Relaxed crystal structures

InGaTeSe (Pnma), relaxed in r2SCAN:
{"group": "Pnma", "cell": {"a": 17.731, "b": 4.069, "c": 7.023}, "sites": [["Ga", "4c", 0.1704, 0.25, 0.2698], ["In", "4c", 0.3182, 0.25, 0.2547], ["Se", "4c", 0.111, 0.25, 0.5856], ["Te", "4c", 0.4011, 0.25, 0.6043]]}

InGaTe2 (Pbca), relaxed in r2SCAN:
{"group": "Pbca", "cell": {"a": 8.446, "b": 7.289, "c": 18.011}, "sites": [["Ga", "8c", 0.8727, 0.2481, 0.1729], ["In", "8c", 0.8767, 0.2508, 0.3183], ["Te", "8c", 0.867, 0.575, 0.1053], ["Te", "8c", 0.3835, 0.5915, 0.1033]]}

InGaTe2 (Cm), relaxed in r2SCAN:
{"group": "Cm", "cell": {"a": 18.557, "b": 4.212, "c": 11.109, "beta": 105.82}, "sites": [["Ga", "2a", 0.066, 0, 0.589], ["In", "2a", 0.9389, 0, 0.4124], ["In", "2a", 0.6408, 0, 0.9174], ["In", "2a", 0.3582, 0, 0.0741], ["Ga", "2a", 0.7411, 0, 0.7923], ["Ga", "2a", 0.2578, 0, 0.1998], ["Te", "2a", 0.0391, 0, 0.8152], ["Te", "2a", 0.9616, 0, 0.1664], ["Te", "2a", 0.6519, 0, 0.5592], ["Te", "2a", 0.3396, 0, 0.4372], ["Te", "2a", 0.6643, 0, 0.1801], ["Te", "2a", 0.3337, 0, 0.8097]]}
